Relaxed structures from a DFT study of Gd in place of Zr at the 180° domain wall on (010) in polar orthorhombic (Pca21) ZrO2

They can include metastable forms and reference structures, such as a clean host or a free molecule. Learned potentials proposed many of the starting structures, and made any amorphous part.

The defect with the wall at one place (GdO112Zr55, charge -1), relaxed in r2SCAN+rVV10:
168
Lattice="5.0826 5.2714 0 -5.0826 5.2714 0 0.0007 0.0002 35.3542" pbc="T T T"
O -1.302 1.378 0.245
O -3.844 6.525 0.245
O 1.239 6.525 0.245
O -1.302 6.65 0.245
Zr 0.004 2.809 1.167
Zr -2.538 5.094 1.168
Zr 2.545 5.094 1.168
Zr 0.004 8.081 1.168
O -3.18 3.305 2.147
O 1.903 3.305 2.147
O -0.638 4.599 2.147
O -0.638 9.87 2.147
O -0.621 1.963 2.918
O -3.162 5.942 2.918
O 1.921 5.942 2.918
O -0.621 7.234 2.918
Zr 0.035 0.169 3.875
Zr 0.035 5.44 3.875
Zr -2.506 7.736 3.875
Zr 2.576 7.736 3.875
O -1.233 3.872 4.843
O -3.775 4.032 4.843
O 1.308 4.032 4.843
O -1.233 9.144 4.843
O 1.31 1.397 5.258
O -1.231 6.508 5.258
O 3.851 6.508 5.258
O 1.31 6.668 5.258
Zr 0.037 2.805 6.218
Zr -2.504 5.1 6.218
Zr 2.579 5.1 6.218
Zr 0.037 8.076 6.218
O -3.156 3.307 7.182
O 1.926 3.307 7.182
O -0.615 4.599 7.182
O -0.615 9.87 7.182
O -0.626 1.964 7.954
O -3.167 5.941 7.954
O 1.916 5.941 7.954
O -0.626 7.236 7.954
Zr 0.018 0.175 8.925
Zr 0.018 5.446 8.925
Zr -2.523 7.731 8.925
Zr 2.56 7.731 8.925
O 1.257 3.892 9.856
O -1.284 4.014 9.856
O 3.798 4.014 9.856
O 1.257 9.163 9.856
O 1.287 1.375 10.3
O -1.255 6.531 10.3
O 3.828 6.531 10.3
O 1.287 6.646 10.3
Zr -0.013 2.811 11.251
Zr -2.554 5.096 11.251
Zr 2.529 5.095 11.25
Zr -0.013 8.082 11.25
O -1.908 3.305 12.204
O 3.174 3.305 12.203
O 0.634 4.601 12.204
O 0.633 9.874 12.203
O 0.629 1.96 12.973
O -1.911 5.948 12.972
O 3.173 5.947 12.972
O 0.631 7.231 12.972
Zr -0.026 0.167 13.957
Zr -0.026 5.44 13.957
Zr -2.568 7.74 13.957
Zr 2.516 7.738 13.957
O 1.237 3.868 14.909
O -1.305 4.041 14.906
O 3.777 4.04 14.904
O 1.238 9.138 14.902
O -1.291 1.403 15.313
O -3.832 6.505 15.308
O 1.251 6.501 15.309
O -1.291 6.676 15.31
Zr -0.02 2.802 16.305
Zr -2.564 5.106 16.305
Zr 2.522 5.104 16.308
Zr -0.02 8.075 16.305
O -1.879 3.322 17.262
O 0.667 4.58 17.274
O -1.877 8.592 17.264
O 0.653 9.865 17.25
O 0.676 1.942 17.993
O -1.856 5.966 17.992
O 3.222 5.956 18.001
O 0.687 7.204 17.983
Zr 0.005 0.159 19.015
Zr -0.004 5.445 19.011
Zr -2.547 7.744 19.012
Zr 2.551 7.738 19.006
O 1.272 9.137 19.878
O 1.263 3.877 19.963
O -1.278 4.036 19.95
O 3.801 4.03 19.963
O -3.804 6.514 20.339
O -1.269 1.393 20.376
O 1.267 6.527 20.361
O -1.275 6.68 20.355
Zr 0.007 8.09 21.348
Zr -0.003 2.813 21.364
Zr -2.532 5.099 21.351
Zr 2.521 5.107 21.362
O -4.343 4.567 22.173
O 0.631 4.644 22.292
O -1.847 3.334 22.351
O 3.266 3.386 22.383
O 0.744 2.044 23.03
O -1.895 5.97 23.084
O 3.037 6.008 23.067
O 0.599 7.282 23.121
Gd -0.029 0.123 24.044
Zr -0.02 5.443 24.063
Zr -2.551 7.746 24.095
Zr 2.505 7.749 24.088
O 1.22 3.895 25.04
O -1.298 4.048 25.061
O 3.721 3.96 25.155
O 1.278 9.075 25.16
O -1.357 1.444 25.511
O 1.219 6.483 25.461
O -3.795 6.588 25.546
O -1.287 6.64 25.466
Zr -0.026 2.801 26.421
Zr -2.571 5.108 26.434
Zr 2.5 5.106 26.435
Zr -0.043 8.049 26.448
O 0.663 4.576 27.445
O 3.203 3.334 27.495
O -1.866 3.352 27.473
O 0.649 9.857 27.452
O 0.622 1.958 28.198
O -1.892 5.965 28.176
O 3.176 5.959 28.183
O 0.654 7.211 28.18
Zr -0.051 0.166 29.134
Zr -0.046 5.433 29.138
Zr -2.596 7.739 29.148
Zr 2.505 7.743 29.136
O 1.224 3.87 30.144
O -1.313 4.043 30.148
O 1.228 9.136 30.139
O 3.768 4.043 30.153
O -1.334 1.408 30.548
O 1.207 6.499 30.545
O -1.331 6.674 30.544
O -3.877 6.496 30.552
Zr -0.051 2.801 31.492
Zr -2.592 5.103 31.491
Zr 2.491 5.106 31.492
Zr -0.049 8.073 31.488
O -1.93 3.311 32.483
O 3.151 3.311 32.483
O 0.612 4.591 32.484
O 0.613 9.86 32.484
O 0.614 7.236 33.249
O 0.613 1.965 33.251
O -1.928 5.938 33.25
O 3.156 5.939 33.251
Zr -0.03 0.174 34.198
Zr -0.031 5.446 34.197
Zr -2.572 7.73 34.197
Zr 2.51 7.729 34.198
O -1.272 3.895 35.155
O -3.813 4.008 35.155
O 1.269 4.009 35.155
O -1.272 9.167 35.155

The defect with the wall at one place (GdO112Zr55, charge -1), relaxed in r2SCAN+rVV10:
168
Lattice="5.0826 5.2714 0 -5.0826 5.2714 0 0.0007 0.0002 35.3542" pbc="T T T"
O -1.224 1.374 0.209
O -3.766 6.531 0.209
O 1.317 6.53 0.209
O -1.225 6.645 0.208
Zr 0.075 2.81 1.159
Zr -2.467 5.095 1.159
Zr 2.616 5.095 1.159
Zr 0.075 8.082 1.159
O -3.112 3.304 2.112
O 1.97 3.304 2.113
O -0.572 4.6 2.113
O -0.57 9.873 2.112
O -0.567 1.96 2.882
O -3.11 5.946 2.881
O 1.973 5.947 2.881
O -0.569 7.23 2.88
Zr 0.088 0.166 3.866
Zr 0.088 5.439 3.866
Zr -2.454 7.737 3.866
Zr 2.629 7.739 3.865
O -1.175 3.867 4.818
O -3.715 4.039 4.812
O 1.366 4.04 4.815
O -1.176 9.137 4.811
O 1.353 1.402 5.221
O -1.189 6.5 5.217
O 3.893 6.504 5.217
O 1.353 6.675 5.218
Zr 0.081 2.801 6.214
Zr -2.461 5.103 6.217
Zr 2.625 5.105 6.214
Zr 0.081 8.073 6.214
O -3.145 3.32 7.173
O 1.939 3.322 7.171
O -0.606 4.579 7.184
O -0.592 9.863 7.159
O -0.616 1.94 7.9
O -3.162 5.956 7.909
O 1.916 5.966 7.9
O -0.627 7.202 7.891
Zr 0.057 0.158 8.924
Zr 0.065 5.444 8.92
Zr -2.489 7.736 8.915
Zr 2.608 7.743 8.921
O -1.21 9.135 9.787
O -1.201 3.875 9.871
O -3.74 4.029 9.871
O 1.34 4.036 9.859
O 3.865 6.513 10.247
O 1.33 1.392 10.285
O -1.206 6.526 10.27
O 1.337 6.679 10.264
Zr 0.065 2.813 11.274
Zr -2.459 5.106 11.271
Zr 2.595 5.098 11.26
Zr 0.055 8.088 11.256
O -0.676 9.837 12.081
O -0.569 4.643 12.2
O 1.91 3.331 12.259
O -3.203 3.384 12.29
O -0.68 2.042 12.94
O -2.974 6.006 12.976
O 1.957 5.968 12.993
O -0.536 7.281 13.03
Gd 0.092 0.121 13.953
Zr 0.083 5.442 13.972
Zr -2.442 7.747 13.997
Zr 2.614 7.744 14.004
O -1.157 3.894 14.949
O 1.361 4.046 14.97
O -3.658 3.958 15.064
O -1.215 9.073 15.069
O -1.156 6.482 15.37
O 1.35 6.638 15.375
O -3.662 6.713 15.42
O -1.224 1.315 15.454
Zr 0.089 2.8 16.33
Zr -2.438 5.105 16.344
Zr 2.634 5.107 16.343
Zr 0.106 8.047 16.357
O -3.139 3.333 17.404
O 1.929 3.351 17.382
O -0.6 4.575 17.354
O -0.586 9.855 17.361
O -0.559 1.957 18.106
O -3.113 5.957 18.092
O 1.955 5.964 18.085
O -0.591 7.21 18.089
Zr 0.114 0.165 19.043
Zr 0.109 5.431 19.047
Zr -2.442 7.742 19.045
Zr 2.659 7.738 19.057
O -1.165 9.135 20.047
O -1.161 3.869 20.052
O -3.705 4.042 20.061
O 1.376 4.042 20.057
O -1.143 1.224 20.46
O -1.145 6.498 20.453
O -3.686 6.678 20.456
O 1.394 6.673 20.452
Zr 0.114 2.799 21.401
Zr -2.428 5.105 21.4
Zr 2.655 5.101 21.4
Zr 0.112 8.072 21.396
O -3.088 3.309 22.391
O 1.993 3.31 22.392
O -0.549 4.59 22.393
O -0.55 9.859 22.392
O -0.55 1.964 23.16
O -3.093 5.937 23.16
O 1.991 5.937 23.159
O -0.551 7.234 23.157
Zr 0.093 0.173 24.106
Zr 0.094 5.445 24.106
Zr -2.447 7.728 24.107
Zr 2.635 7.729 24.106
O -3.748 3.894 25.063
O 1.335 3.894 25.063
O -1.207 4.008 25.063
O -1.207 9.278 25.064
O -1.177 1.252 25.508
O -1.177 6.524 25.507
O -3.718 6.649 25.508
O 1.365 6.65 25.507
Zr 0.059 2.809 26.43
Zr -2.483 5.093 26.431
Zr 2.6 5.093 26.431
Zr 0.059 8.08 26.431
O -1.841 3.305 27.41
O -4.382 4.598 27.41
O 0.7 4.598 27.409
O -1.841 8.576 27.41
O 0.683 1.962 28.181
O -1.858 5.941 28.181
O 3.224 5.941 28.181
O 0.683 7.233 28.181
Zr 0.028 0.168 29.137
Zr 0.028 5.439 29.137
Zr -2.514 7.735 29.137
Zr 2.569 7.735 29.138
O 1.296 3.872 30.105
O -1.245 4.032 30.105
O 3.837 4.032 30.105
O 1.296 9.143 30.106
O -1.247 1.396 30.521
O -3.789 6.507 30.521
O 1.294 6.507 30.521
O -1.247 6.667 30.521
Zr 0.025 2.804 31.481
Zr -2.516 5.099 31.481
Zr 2.567 5.099 31.481
Zr 0.025 8.076 31.481
O -1.863 3.306 32.445
O -4.405 4.598 32.445
O 0.678 4.598 32.445
O -1.863 8.577 32.445
O 0.689 1.964 33.217
O -1.853 5.94 33.217
O 3.23 5.94 33.217
O 0.689 7.235 33.217
Zr 0.045 0.174 34.188
Zr 0.044 5.446 34.188
Zr -2.497 7.73 34.188
Zr 2.586 7.73 34.188
O -1.194 3.891 35.119
O -3.735 4.013 35.118
O 1.347 4.013 35.119
O -1.194 9.163 35.119

The defect with the wall at one place (GdO112Zr55, charge -1), relaxed in r2SCAN+rVV10:
168
Lattice="5.0826 5.2714 0 -5.0826 5.2714 0 0.0007 0.0002 35.3542" pbc="T T T"
O -1.289 1.376 0.229
O -3.831 6.526 0.229
O 1.252 6.526 0.229
O -1.289 6.647 0.229
Zr 0.015 2.809 1.165
Zr -2.526 5.093 1.165
Zr 2.556 5.093 1.165
Zr 0.015 8.081 1.165
O -3.167 3.302 2.13
O 1.916 3.302 2.131
O -0.625 4.6 2.13
O -0.625 9.871 2.13
O -0.614 1.96 2.902
O -3.155 5.942 2.902
O 1.927 5.942 2.902
O -0.614 7.231 2.902
Zr 0.042 0.167 3.872
Zr 0.042 5.438 3.872
Zr -2.499 7.735 3.872
Zr 2.583 7.735 3.872
O -1.222 3.871 4.826
O -3.763 4.032 4.826
O 1.319 4.032 4.827
O -1.222 9.142 4.826
O 1.314 1.395 5.242
O -1.227 6.508 5.242
O 3.855 6.508 5.242
O 1.314 6.666 5.242
Zr 0.045 2.805 6.216
Zr -2.496 5.098 6.216
Zr 2.587 5.098 6.216
Zr 0.046 8.076 6.216
O -3.147 3.302 7.165
O 1.935 3.304 7.167
O -0.606 4.6 7.166
O -0.606 9.871 7.166
O -0.622 1.961 7.94
O -3.164 5.942 7.938
O 1.919 5.942 7.938
O -0.623 7.233 7.938
Zr 0.022 0.173 8.923
Zr 0.022 5.445 8.922
Zr -2.519 7.731 8.922
Zr 2.564 7.73 8.922
O 1.259 3.891 9.843
O -1.282 4.015 9.84
O 3.799 4.014 9.838
O 1.26 9.16 9.836
O 1.289 1.374 10.284
O -1.253 6.531 10.285
O 3.83 6.531 10.288
O 1.289 6.642 10.284
Zr -0.008 2.811 11.248
Zr -2.551 5.094 11.247
Zr -0.007 8.083 11.247
Zr 2.535 5.092 11.25
O -1.907 3.3 12.181
O 3.177 3.297 12.184
O 0.638 4.599 12.194
O 0.625 9.883 12.172
O 0.635 1.959 12.961
O -1.896 5.946 12.959
O 3.182 5.935 12.969
O 0.646 7.221 12.951
Zr -0.003 0.161 13.96
Zr -0.011 5.447 13.956
Zr -2.554 7.737 13.956
Zr 2.544 7.732 13.951
O 1.27 9.144 14.814
O 1.261 3.883 14.898
O -1.281 4.027 14.886
O 3.799 4.02 14.898
O -1.272 1.386 15.324
O -3.806 6.518 15.287
O 1.264 6.531 15.309
O -1.278 6.673 15.303
Zr -0.005 2.812 16.304
Zr -2.534 5.095 16.291
Zr 2.518 5.104 16.302
Zr 0.005 8.089 16.287
O -4.348 4.567 17.11
O 0.626 4.643 17.229
O -1.852 3.33 17.289
O 3.261 3.383 17.319
O 0.737 2.046 17.974
O -1.9 5.966 18.026
O 3.031 6.003 18.01
O 0.594 7.283 18.062
Gd -0.03 0.122 18.984
Zr -0.021 5.442 19.002
Zr -2.553 7.744 19.036
Zr 2.504 7.747 19.028
O 1.22 3.895 19.98
O -1.298 4.045 20
O 3.721 3.958 20.094
O 1.278 9.074 20.099
O -1.357 1.442 20.45
O 1.219 6.482 20.401
O -1.286 6.639 20.405
O -3.795 6.586 20.485
Zr -0.024 2.8 21.36
Zr -2.57 5.107 21.374
Zr 2.502 5.106 21.374
Zr -0.042 8.047 21.387
O 3.209 3.336 22.438
O -1.86 3.354 22.415
O 0.669 4.572 22.387
O 0.655 9.852 22.395
O 0.626 1.956 23.134
O -1.888 5.966 23.113
O 3.18 5.959 23.12
O 0.658 7.208 23.117
Zr -0.052 0.163 24.073
Zr -0.046 5.43 24.077
Zr -2.597 7.739 24.087
Zr 2.504 7.743 24.075
O 1.225 3.862 25.091
O -1.312 4.048 25.095
O 3.768 4.048 25.1
O 1.228 9.128 25.086
O -1.335 1.415 25.483
O -3.877 6.486 25.487
O 1.207 6.489 25.48
O -1.331 6.682 25.479
Zr -0.046 2.794 26.436
Zr -2.588 5.106 26.435
Zr 2.495 5.11 26.436
Zr -0.044 8.067 26.431
O -1.892 3.33 27.451
O 3.19 3.329 27.451
O 0.65 4.569 27.452
O 0.651 9.839 27.452
O 0.639 1.942 28.17
O -1.901 5.958 28.169
O 3.183 5.959 28.169
O 0.641 7.213 28.167
Zr -0.047 0.162 29.139
Zr -0.047 5.434 29.138
Zr -2.588 7.739 29.138
Zr 2.494 7.739 29.139
O 1.224 3.862 30.131
O -1.318 4.039 30.13
O 3.765 4.039 30.13
O 1.224 9.134 30.131
O -1.328 1.403 30.532
O -3.87 6.498 30.532
O 1.213 6.498 30.532
O -1.328 6.674 30.532
Zr -0.048 2.8 31.489
Zr -2.59 5.102 31.489
Zr 2.493 5.101 31.489
Zr -0.049 8.071 31.489
O -1.928 3.309 32.468
O 3.154 3.309 32.468
O 0.613 4.592 32.468
O 0.613 9.864 32.468
O 0.623 1.962 33.235
O -1.918 5.939 33.235
O 3.164 5.939 33.235
O 0.623 7.234 33.235
Zr -0.021 0.173 34.195
Zr -0.021 5.444 34.195
Zr -2.562 7.728 34.195
Zr 2.521 7.728 34.195
O -1.259 3.892 35.139
O -3.801 4.01 35.139
O 1.282 4.01 35.139
O -1.259 9.164 35.139

The defect with the wall at one place (GdO112Zr55, charge -1), relaxed in r2SCAN+rVV10:
168
Lattice="5.0826 5.2714 0 -5.0826 5.2714 0 0.0007 0.0002 35.3542" pbc="T T T"
O -1.285 1.376 0.229
O -3.826 6.527 0.229
O 1.256 6.527 0.229
O -1.285 6.647 0.229
Zr 0.019 2.809 1.165
Zr -2.522 5.093 1.165
Zr 2.561 5.093 1.165
Zr 0.02 8.08 1.165
O -3.165 3.304 2.133
O 1.918 3.304 2.134
O -0.623 4.598 2.133
O -0.623 9.869 2.134
O -0.609 1.958 2.901
O -3.15 5.944 2.901
O 1.932 5.944 2.901
O -0.609 7.229 2.901
Zr 0.052 0.165 3.872
Zr 0.052 5.437 3.872
Zr -2.489 7.737 3.872
Zr 2.594 7.737 3.872
O -1.211 3.865 4.834
O -3.752 4.038 4.835
O 1.331 4.038 4.835
O -1.211 9.136 4.835
O 1.325 1.403 5.239
O -1.217 6.5 5.239
O 3.866 6.5 5.239
O 1.325 6.674 5.239
Zr 0.053 2.8 6.221
Zr -2.488 5.103 6.221
Zr 2.594 5.103 6.221
Zr 0.053 8.071 6.221
O -3.169 3.321 7.194
O 1.912 3.322 7.196
O -0.628 4.581 7.194
O -0.629 9.852 7.195
O -0.636 1.939 7.919
O -3.177 5.965 7.919
O 1.907 5.964 7.919
O -0.634 7.211 7.92
Zr 0.053 0.163 8.925
Zr 0.054 5.432 8.926
Zr -2.488 7.741 8.926
Zr 2.594 7.741 8.927
O -1.2 3.862 9.873
O -3.746 4.041 9.87
O 1.34 4.04 9.877
O -1.203 9.134 9.879
O 1.325 1.4 10.278
O -1.214 6.503 10.28
O 3.867 6.503 10.282
O 1.326 6.667 10.279
Zr 0.06 2.803 11.277
Zr -2.48 5.098 11.273
Zr 2.605 5.097 11.276
Zr 0.065 8.075 11.274
O -3.117 3.287 12.187
O 1.942 3.305 12.214
O -0.594 4.598 12.219
O -0.593 9.868 12.221
O -0.612 1.952 12.988
O -3.158 5.945 12.974
O 1.92 5.939 12.989
O -0.618 7.225 12.98
Zr 0.036 0.166 13.994
Zr 0.026 5.447 13.984
Zr -2.513 7.732 13.977
Zr 2.578 7.724 13.967
O 1.282 9.15 14.808
O 1.271 3.898 14.898
O -1.272 4.01 14.888
O 3.807 4.001 14.896
O 1.299 1.384 15.319
O -1.252 6.538 15.335
O 1.293 6.655 15.341
O 3.835 6.528 15.357
Zr -0.003 2.817 16.308
Zr -2.532 5.08 16.298
Zr 2.516 5.097 16.308
Zr 0.002 8.096 16.288
O -4.396 4.602 17.074
O 0.585 4.664 17.21
O -1.895 3.309 17.272
O 3.219 3.362 17.3
O 0.691 2.074 18.009
O 2.987 5.979 18.041
O -1.945 5.947 18.052
O 0.556 7.305 18.084
Gd -0.035 0.125 18.986
Zr -0.031 5.448 19.006
Zr -2.566 7.743 19.041
Zr 2.495 7.74 19.038
O 1.216 3.905 19.981
O -1.302 4.039 19.996
O 3.716 3.953 20.089
O 1.274 9.08 20.098
O 1.213 6.489 20.408
O -1.292 6.635 20.412
O -1.36 1.437 20.457
O -3.8 6.591 20.492
Zr -0.029 2.802 21.361
Zr -2.573 5.107 21.374
Zr 2.498 5.106 21.374
Zr -0.047 8.049 21.387
O 3.202 3.336 22.436
O -1.867 3.354 22.412
O 0.662 4.575 22.387
O 0.648 9.855 22.392
O 0.618 1.959 23.137
O -1.896 5.965 23.116
O 3.172 5.958 23.123
O 0.65 7.212 23.12
Zr -0.055 0.165 24.073
Zr -0.05 5.432 24.078
Zr -2.6 7.74 24.087
Zr 2.501 7.744 24.075
O 1.222 3.864 25.091
O -1.315 4.048 25.094
O 3.766 4.048 25.099
O 1.226 9.13 25.085
O -1.337 1.416 25.483
O -3.879 6.488 25.487
O 1.205 6.491 25.48
O -1.334 6.682 25.479
Zr -0.048 2.795 26.436
Zr -2.59 5.107 26.435
Zr 2.494 5.11 26.435
Zr -0.046 8.068 26.431
O -1.893 3.331 27.451
O 3.188 3.33 27.451
O 0.648 4.57 27.452
O 0.65 9.84 27.451
O 0.639 1.943 28.17
O -1.902 5.959 28.168
O 3.182 5.959 28.169
O 0.64 7.214 28.167
Zr -0.046 0.163 29.139
Zr -0.047 5.435 29.138
Zr -2.588 7.739 29.138
Zr 2.494 7.739 29.139
O 1.225 3.863 30.13
O -1.317 4.039 30.13
O 3.766 4.039 30.13
O 1.225 9.134 30.13
O -1.327 1.403 30.532
O -3.868 6.498 30.532
O 1.214 6.499 30.531
O -1.327 6.675 30.532
Zr -0.047 2.8 31.489
Zr -2.588 5.102 31.488
Zr 2.494 5.102 31.488
Zr -0.047 8.072 31.489
O -1.925 3.31 32.468
O 3.157 3.31 32.468
O 0.616 4.592 32.468
O 0.616 9.864 32.468
O 0.626 1.963 33.234
O -1.915 5.939 33.234
O 3.168 5.939 33.234
O 0.626 7.234 33.234
Zr -0.017 0.173 34.195
Zr -0.017 5.445 34.195
Zr -2.558 7.729 34.195
Zr 2.525 7.729 34.195
O -1.255 3.892 35.139
O -3.796 4.01 35.139
O 1.287 4.01 35.139
O -1.255 9.164 35.139

The defect with the wall at one place (GdO112Zr55, charge -1), relaxed in r2SCAN+rVV10:
168
Lattice="5.0826 5.2714 0 -5.0826 5.2714 0 0.0007 0.0002 35.3542" pbc="T T T"
O -1.231 1.376 0.225
O -3.772 6.528 0.225
O 1.311 6.527 0.225
O -1.23 6.647 0.225
Zr 0.072 2.809 1.161
Zr -2.469 5.094 1.161
Zr 2.614 5.094 1.161
Zr 0.073 8.081 1.161
O -3.113 3.305 2.128
O 1.969 3.305 2.128
O -0.572 4.599 2.128
O -0.572 9.87 2.128
O -0.56 1.96 2.896
O -3.101 5.944 2.896
O 1.981 5.944 2.896
O -0.56 7.231 2.896
Zr 0.099 0.166 3.867
Zr 0.099 5.438 3.867
Zr -2.442 7.738 3.867
Zr 2.64 7.738 3.867
O -1.166 3.866 4.83
O -3.707 4.039 4.829
O 1.375 4.039 4.83
O -1.166 9.137 4.83
O -1.172 1.229 5.233
O -1.172 6.5 5.233
O -3.713 6.676 5.233
O 1.369 6.676 5.232
Zr 0.095 2.8 6.215
Zr -2.446 5.105 6.216
Zr 2.637 5.105 6.216
Zr 0.096 8.071 6.216
O -3.132 3.325 7.19
O 1.95 3.325 7.192
O -0.592 4.579 7.192
O -0.591 9.852 7.191
O -0.598 1.94 7.912
O -3.141 5.966 7.911
O 1.943 5.966 7.911
O -0.599 7.211 7.911
Zr 0.091 0.162 8.919
Zr 0.092 5.433 8.919
Zr -2.45 7.742 8.919
Zr 2.633 7.744 8.919
O -1.166 3.859 9.88
O -3.706 4.047 9.874
O 1.375 4.047 9.876
O -1.167 9.128 9.873
O -1.181 1.227 10.267
O -1.181 6.495 10.268
O -3.721 6.678 10.272
O 1.361 6.68 10.269
Zr 0.092 2.8 11.273
Zr -2.45 5.104 11.274
Zr 2.636 5.106 11.272
Zr 0.091 8.072 11.272
O -3.135 3.319 12.231
O 1.95 3.321 12.228
O -0.596 4.578 12.242
O -0.582 9.863 12.218
O -0.62 7.2 12.947
O -0.607 1.938 12.957
O -3.154 5.956 12.965
O 1.924 5.967 12.956
Zr 0.068 0.157 13.982
Zr 0.075 5.445 13.977
Zr -2.48 7.735 13.972
Zr 2.618 7.742 13.977
O -1.2 9.137 14.839
O -1.191 3.878 14.926
O -3.728 4.024 14.925
O 1.351 4.032 14.908
O -1.192 6.53 15.329
O 3.878 6.519 15.307
O -3.739 6.656 15.345
O 1.35 6.674 15.324
Zr 0.083 2.815 16.326
Zr -2.44 5.101 16.326
Zr 2.612 5.091 16.309
Zr 0.07 8.093 16.312
O -0.637 9.857 17.116
O -0.53 4.653 17.238
O 1.956 3.312 17.285
O -3.17 3.375 17.336
O -0.64 2.06 18.015
O 1.977 5.948 18.055
O -2.927 5.992 18.052
O -0.507 7.301 18.104
Gd -4.963 5.394 19.003
Zr 0.067 5.453 19.029
Zr 2.616 7.708 19.053
Zr -2.443 7.754 19.055
O 1.311 3.915 19.977
O -1.207 4.019 19.991
O 1.392 9.077 20.11
O -1.251 9.212 20.075
O -1.172 6.52 20.443
O 1.334 6.591 20.433
O -1.228 1.317 20.499
O -3.665 6.697 20.492
Zr 0.059 2.807 21.36
Zr -2.478 5.092 21.379
Zr 2.598 5.098 21.377
Zr 0.054 8.052 21.388
O -1.803 3.337 22.402
O -4.374 4.6 22.375
O 0.723 4.589 22.373
O -1.814 8.596 22.419
O 0.681 1.965 23.144
O 3.223 5.943 23.149
O -1.839 5.95 23.138
O 0.705 7.226 23.142
Zr 0.019 0.167 24.075
Zr 0.027 5.434 24.08
Zr -2.523 7.736 24.086
Zr 2.575 7.739 24.082
O 1.299 3.868 25.086
O -1.238 4.041 25.091
O 3.842 4.041 25.095
O 1.301 9.137 25.081
O -1.258 1.41 25.489
O -3.802 6.493 25.488
O 1.282 6.495 25.488
O -1.257 6.678 25.486
Zr 0.028 2.797 26.433
Zr -2.515 5.106 26.432
Zr 2.569 5.107 26.433
Zr 0.029 8.069 26.429
O -1.825 3.329 27.447
O -4.365 4.572 27.447
O 0.717 4.572 27.448
O -1.826 8.6 27.448
O 0.704 1.944 28.17
O -1.838 5.957 28.17
O 3.246 5.957 28.17
O 0.704 7.216 28.169
Zr 0.02 0.163 29.136
Zr 0.019 5.435 29.136
Zr -2.522 7.739 29.136
Zr 2.56 7.739 29.136
O 1.29 3.864 30.127
O -1.252 4.038 30.126
O 3.831 4.038 30.127
O 1.29 9.136 30.127
O -1.262 1.403 30.53
O -3.804 6.5 30.53
O 1.279 6.5 30.53
O -1.262 6.674 30.53
Zr 0.016 2.801 31.485
Zr -2.525 5.102 31.485
Zr 2.557 5.102 31.485
Zr 0.016 8.073 31.485
O -1.866 3.309 32.463
O -4.407 4.594 32.464
O 0.675 4.594 32.463
O -1.866 8.581 32.463
O 0.683 1.964 33.231
O -1.858 5.94 33.232
O 3.225 5.94 33.231
O 0.683 7.235 33.231
Zr 0.039 0.174 34.191
Zr 0.039 5.445 34.191
Zr -2.502 7.73 34.191
Zr 2.581 7.73 34.191
O -1.2 3.893 35.135
O -3.741 4.011 35.135
O 1.341 4.011 35.135
O -1.2 9.164 35.135
